Relaxed structures: Cu2Al3 with Zn on 2 of 8 Cu sites

The cell and atoms relaxed within their starting symmetry. The learned potential PET-MAD chose the sites of any additives.

The crystal (Al6Cu3Zn), relaxed in r2SCAN:
{"group": "Pm", "cell": {"a": 5.001, "b": 3.934, "c": 7.792, "beta": 95.65}, "sites": [["Al", "1a", 0.3422, 0, 0.6477], ["Al", "1a", 0.6558, 0, 0.361], ["Al", "1a", 0.9991, 0, 0.9944], ["Al", "1b", 0.3568, 0.5, 0.1271], ["Al", "1b", 0.6548, 0.5, 0.8533], ["Al", "1b", 0.9773, 0.5, 0.5109], ["Cu", "1a", 0.8323, 0, 0.6923], ["Cu", "1b", 0.1619, 0.5, 0.8088], ["Cu", "1b", 0.8474, 0.5, 0.1954], ["Zn", "1a", 0.1624, 0, 0.3092]]}
